Relaxed structures from a DFT study of the gas-phase insertion SiF4 + SiH2 → SiH2FSiF3

They can include metastable forms and fragments. Learned potentials proposed many of the starting structures.

A free molecule (4 F, 2 H and 2 Si atoms, singlet), relaxed in ωB97X-D3(BJ):
8
pbc="F F F"
F 0.344 0.997 -2.011
Si -0.659 0.386 -0.917
H -1.589 1.448 -0.471
H -1.406 -0.74 -1.524
Si 0.603 -0.377 0.888
F -0.358 -0.996 1.988
F 1.635 -1.504 0.468
F 1.429 0.786 1.579
